Relaxed crystal structures

MnZn3 (C222), relaxed in PBE:
{"group": "C222", "cell": {"a": 6.264, "b": 7.703, "c": 4.958}, "sites": [["Mn", "4k", 0.25, 0.25, 0.2437], ["Zn", "2a", 0, 0, 0], ["Zn", "2d", 0, 0, 0.5], ["Zn", "8l", 0.1478, 0.3913, 0.7457]]}

CrPt3 (Pm-3n), relaxed in PBE:
{"group": "Pm-3n", "cell": {"a": 5.001}, "sites": [["Pt", "6c", 0.25, 0, 0.5], ["Cr", "2a", 0, 0, 0]]}

V3Mn (Pm-3n), relaxed in PBE:
{"group": "Pm-3n", "cell": {"a": 4.669}, "sites": [["V", "6c", 0.25, 0, 0.5], ["Mn", "2a", 0, 0, 0]]}

CrH3 (Pm-3n), relaxed in PBE:
{"group": "Pm-3n", "cell": {"a": 3.436}, "sites": [["H", "6c", 0.25, 0, 0.5], ["Cr", "2a", 0, 0, 0]]}

Mn3Al (Pm-3n), relaxed in PBE:
{"group": "Pm-3n", "cell": {"a": 4.55}, "sites": [["Mn", "6c", 0.25, 0, 0.5], ["Al", "2a", 0, 0, 0]]}
